Relaxed surfaces of Pb2Ac2O7 (P21)

Miller indices refer to the conventional cell with roughly a = 8.3 Å, b = 5.9 Å, c = 14.4 Å, beta = 98.3°. A slab's termination, or an adsorbate's site, needn't be the most stable one. Unless it was free, the lattice is the bulk crystal's, which may come from another functional.

A (001) slab (8 Ac, 28 O and 8 Pb atoms), relaxed in r2SCAN+rVV10:
44
Lattice="5.9424 0 0 0 8.3821 0 0 0 28.2142" pbc="T T F"
O 5.706 4.375 8.097
O 5.706 8.199 8.097
Ac 0.913 2.096 8.317
O 2.414 0.27 8.682
O 2.414 3.921 8.682
Ac 1.201 6.287 9.046
Pb 4.26 0.035 9.557
Pb 4.26 4.156 9.557
O 3.734 6.287 9.933
O 5.006 2.096 10.022
O 0.183 4.803 10.962
O 0.183 7.771 10.962
O 3.437 0.197 11.601
O 3.437 3.994 11.601
Pb 1.518 4.201 12.484
Ac 4.532 6.287 12.46
Pb 1.518 8.372 12.483
O 1.093 2.096 12.75
Ac 4.51 2.096 12.767
O 2.011 6.287 12.925
O 5.779 4.516 13.885
O 5.779 8.058 13.884
O 2.808 0.324 14.33
O 2.808 3.867 14.33
O 4.982 2.095 15.29
Ac 1.538 6.287 15.447
O 4.065 6.287 15.464
Pb 4.489 0.01 15.731
Pb 4.489 4.181 15.731
Ac 1.561 2.096 15.754
O 0.466 4.388 16.613
O 0.466 8.185 16.613
O 3.154 0.612 17.252
O 3.154 3.579 17.252
O 2.035 6.287 18.193
O 0.762 2.096 18.281
Pb 1.289 4.226 18.657
Pb 1.289 8.347 18.657
Ac 4.172 2.096 19.168
O 5.385 4.461 19.533
O 5.385 8.112 19.533
Ac 3.884 6.287 19.897
O 2.735 0.184 20.117
O 2.735 4.008 20.117

A (012) slab (24 Ac, 84 O and 24 Pb atoms), relaxed in r2SCAN+rVV10 with the first 56 atoms held:
132
Lattice="8.3821 0 0 -2.1118 18.2735 0 0 0 29.2887" pbc="T T F"
Pb 0 2.219 12.151
Pb 4.174 2.273 12.187
O 0.595 4.234 12.197
O 3.563 4.307 12.191
Pb 2.096 16.037 12.238
O -0.005 16.575 12.193
O 2.094 1.581 12.261
Pb 6.27 16.081 12.285
O 2.235 9.948 12.414
O 4.198 12.677 12.361
O 6.099 10.007 12.608
Pb 2.05 12.054 12.586
Pb 6.316 12.094 12.648
O 4.176 16.07 12.933
O 1.899 14.192 13.224
O 6.503 14.183 13.195
O 0.001 11.954 13.394
O 0.171 6.7 13.689
O 4.035 6.901 13.717
Ac -0.006 9.239 13.669
Ac 6.255 0 14.201
O 4.371 1.582 14.162
O 8.15 1.612 14.167
Ac 4.145 9.424 14.234
Ac 2.098 0.26 14.464
Ac 2.126 5.183 14.514
O -1.801 16.659 14.483
O 1.768 16.672 14.535
Ac 6.276 5.77 14.61
Ac 4.173 14.098 14.577
O 2.707 11.855 14.742
O 5.675 11.86 14.815
Ac 0.015 14.397 14.794
O 6.452 8.331 15.049
O 1.865 8.753 15.128
O 4.405 4.403 15.316
O 2.073 2.668 15.526
O -0.181 4.547 15.72
Pb -0.046 2.474 16.147
Pb 4.22 2.542 16.176
O 4.163 16.643 16.163
O 6.27 1.759 16.399
O 2.391 14.314 16.427
O 5.959 14.367 16.432
O 0.595 0.369 16.711
O 3.563 0.442 16.705
O -0.005 12.71 16.707
Pb 6.271 16.627 16.665
Pb 2.062 16.681 16.701
Pb 2.096 12.172 16.751
Pb 6.27 12.216 16.799
O -0.018 15.989 16.775
O 2.235 6.083 16.928
O 4.198 8.813 16.875
O 6.099 6.142 17.122
Pb 2.05 8.189 17.1
O 2.262 13.771 7.93
O 6.145 13.761 7.971
O 6.29 2.217 8.446
Pb 1.985 15.668 8.521
Pb 6.411 15.661 8.56
O 2.096 17.668 8.637
O 6.297 17.663 8.661
O 0.034 10.304 8.938
Ac 0.037 12.628 8.982
O 0.014 15.502 9.216
O 4.161 10.654 9.393
O -0.104 5.435 9.633
O 4.224 5.353 9.63
Ac 6.248 4.134 9.679
Ac 6.301 0.358 9.808
Ac 4.191 13.02 9.778
Ac 2.08 4.192 10.03
O 0.433 2.084 10.058
O 3.769 2.121 10.094
Ac 2.144 9.308 10.103
Ac 6.279 9.589 10.081
Ac 2.126 0.129 10.189
O 2.749 15.195 10.424
O 1.827 12.122 10.507
O 6.581 12.109 10.53
O 5.63 15.233 10.464
O 4.395 8.261 10.76
O 2.074 6.594 11.057
O -0.174 8.453 11.252
O 6.273 2.33 11.617
Pb -0.034 6.35 11.588
Pb 4.198 6.391 11.609
O 2.429 18.147 11.831
O 6.268 5.717 11.925
O 5.898 18.192 11.867
Pb 6.281 8.266 17.158
O 4.182 12.166 17.428
O 1.864 10.335 17.732
O -0.04 7.993 17.817
O 6.531 10.334 17.762
O 0.233 2.81 18.244
Ac -0.137 5.388 18.238
O 3.923 2.922 18.252
Ac 4.226 5.516 18.596
Ac 4.17 14.391 18.667
O 2.269 16.062 18.669
O 6.083 16.06 18.666
Ac 2.083 1.126 18.813
O 1.931 12.923 18.939
O 6.435 12.935 18.922
Ac -0.007 14.573 18.952
Ac 6.279 2.007 19.122
Ac 4.154 10.215 19.119
O 6.288 4.336 19.332
O 2.553 8.186 19.274
O 5.625 8.011 19.368
Ac 0.051 10.16 19.423
O 1.932 5 19.87
O 4.361 0.605 20.113
O 8.21 0.579 20.14
O 0.001 17.061 20.176
O 4.205 12.783 20.707
Pb 6.191 16.846 20.655
Pb 2.158 16.869 20.658
O 2.707 5.625 20.801
O -0.027 8.206 20.924
O 6.137 10.483 20.876
O 2.236 10.563 20.927
O 4.16 16.208 20.925
O -0.031 12.29 21.045
Pb 2.081 12.678 21.075
Pb 6.283 12.652 21.056
O -1.642 14.794 21.102
O 1.614 14.775 21.114
Pb 2.08 8.004 21.394
Pb 6.248 8.22 21.453

A (101) slab (16 Ac, 56 O and 16 Pb atoms), relaxed in r2SCAN+rVV10:
88
Lattice="5.9424 0 0 0 17.4011 0 0 0 29.2802" pbc="T T F"
O 2.513 3.075 8.009
O 3.294 12.528 8.254
Pb 4.272 1.423 8.536
O 2.954 4.26 8.702
O 0.97 14.688 8.84
O 0.429 10.365 8.946
O 1.848 7.45 9.033
Pb 4.452 11.013 9.012
Ac 4.475 14.653 8.955
O 3.401 16.877 9.372
O 0.262 0.567 9.795
Ac 3.751 6.34 9.961
Ac 1.381 3.012 10.204
Pb 1.47 16.256 10.161
O 3.123 10.138 10.317
O 5.051 12.667 10.331
Pb 1.229 8.791 10.427
Ac 1.591 12.362 10.414
O 3.78 2.143 10.592
O 5.624 4.748 10.938
O 2.899 14.522 11.07
O 5.448 7.735 11.241
O 5.725 15.343 11.354
O 2.62 4.731 11.626
O 2.572 7.692 11.805
Ac 4.529 0.083 11.899
O 0.688 10.31 11.902
Pb 4.35 3.635 12.196
O 2.001 17.158 12.166
Pb 4.467 13.506 12.284
O 0.182 2.215 12.376
O 3.08 11.922 12.587
Ac 0.929 6.181 12.831
Ac 4.194 9.331 12.81
O 0.52 13.05 12.776
O 3.414 2.126 13.403
Ac 1.512 15.123 13.617
Pb 1.5 1.272 13.728
O 4.036 15.078 13.712
Pb 1.284 11.297 13.875
O 5.019 4.537 14.031
O 5.727 17.39 14.205
O 5.416 7.617 14.47
O 5.311 10.878 14.513
O 2.34 6.523 14.767
O 2.444 9.785 14.81
O 2.755 0.011 15.075
O 2.047 12.865 15.249
Pb 4.255 6.105 15.406
O 1.064 2.323 15.568
Pb 4.471 16.129 15.552
Ac 4.483 2.278 15.663
O 0.443 15.275 15.877
Ac 3.9 11.22 16.449
O 3.492 4.351 16.504
Ac 1.223 8.07 16.47
O 0.108 5.479 16.693
O 3.153 15.186 16.904
Pb 1.495 3.895 16.996
O 4.972 0.243 17.114
Pb 1.379 13.766 17.084
O 3.66 7.091 17.379
Ac 1.557 17.318 17.381
O 5.543 9.709 17.475
O 5.591 12.67 17.654
O 2.754 2.058 17.926
O 2.477 9.666 18.039
O 5.87 2.879 18.21
O 2.653 12.653 18.342
O 0.809 15.258 18.688
O 2.08 4.734 18.949
Ac 4.562 5.039 18.866
Pb 4.2 8.61 18.854
O 0.152 7.263 18.963
Pb 4.441 1.145 19.119
Ac 4.352 14.389 19.077
Ac 0.78 11.061 19.319
O 3.233 16.834 19.486
O 0.43 0.524 19.908
O 4.819 9.951 20.247
Ac 1.504 2.748 20.325
Pb 1.481 6.388 20.268
O 3.4 7.036 20.334
O 3.941 2.713 20.44
O 5.926 13.141 20.578
Pb 1.3 15.978 20.744
O 0.323 4.873 21.026
O 5.484 14.326 21.271

A (001) slab (16 Ac, 56 O and 16 Pb atoms), relaxed in r2SCAN+rVV10 with the first 48 atoms held:
88
Lattice="5.9424 0 0 0 8.3821 0 0 0 42.0949" pbc="T T F"
O 5.761 4.503 13.827
O 5.73 8.071 13.871
O 2.759 0.311 14.344
O 2.79 3.879 14.387
O 4.936 2.094 15.326
Ac 1.495 6.255 15.387
O 4.045 6.275 15.424
Pb 4.437 0 15.739
Ac 1.525 2.098 15.755
Pb 4.429 4.174 15.803
O 0.436 4.371 16.563
O 0.42 8.15 16.589
O 3.161 0.595 17.3
O 3.109 3.563 17.351
O 2.02 6.27 18.153
O 0.765 2.073 18.275
Pb 1.363 8.337 18.532
Pb 1.341 4.22 18.602
Ac 4.304 2.126 19.528
O 5.42 4.405 19.456
O 5.633 8.201 19.828
Ac 3.995 6.276 20.036
O 2.69 0.171 20.143
O 2.581 4.035 20.314
O 5.552 2.235 21.781
O 5.661 6.099 21.952
Ac 1.024 8.376 22.059
O 2.662 6.452 22.267
O 2.449 1.865 22.638
Ac 1.333 4.145 22.567
Pb 4.313 2.05 23.493
Pb 4.335 6.316 23.563
O 3.737 4.198 23.82
O 4.992 0.001 23.942
O 0.138 2.707 24.744
O 0.19 5.675 24.795
O 3.407 1.899 25.532
O 3.391 6.503 25.506
Pb 1.458 2.096 26.292
Ac 4.496 4.173 26.34
Pb 1.466 6.27 26.356
Ac 4.466 0.015 26.708
O 1.074 8.377 26.671
O 1.964 4.176 26.769
O 5.761 2.391 27.708
O 5.73 5.959 27.751
O 2.759 6.582 28.224
O 2.79 1.768 28.268
O 5.669 4.379 8.076
O 5.666 8.214 8.095
Ac 0.875 2.106 8.307
O 2.379 0.286 8.687
O 2.38 3.924 8.696
Ac 1.166 6.298 9.029
Pb 4.226 0.049 9.565
Pb 4.234 4.166 9.554
O 3.688 6.295 9.928
O 4.982 2.109 10.031
O 0.133 4.817 10.925
O 0.144 7.775 10.95
O 3.402 0.215 11.61
O 3.392 3.992 11.615
Pb 1.469 4.201 12.449
Ac 4.495 6.289 12.457
Pb 1.477 8.38 12.471
O 1.07 2.099 12.774
Ac 4.473 2.108 12.8
O 1.972 6.288 12.888
O 4.943 8.365 29.207
Ac 1.502 4.162 29.295
O 4.041 4.172 29.321
Pb 4.44 2.069 29.646
Pb 4.448 6.273 29.624
Ac 1.524 8.363 29.638
O 0.421 2.279 30.48
O 0.431 6.055 30.485
O 3.115 6.878 31.145
O 3.104 1.453 31.17
O 2.01 4.161 32.064
O 0.717 8.357 32.167
Pb 1.262 2.105 32.54
Pb 1.255 6.221 32.53
Ac 4.137 8.355 33.066
O 5.351 2.346 33.399
O 5.351 5.984 33.408
Ac 3.846 4.165 33.788
O 2.698 1.891 34.019
O 2.695 6.439 34
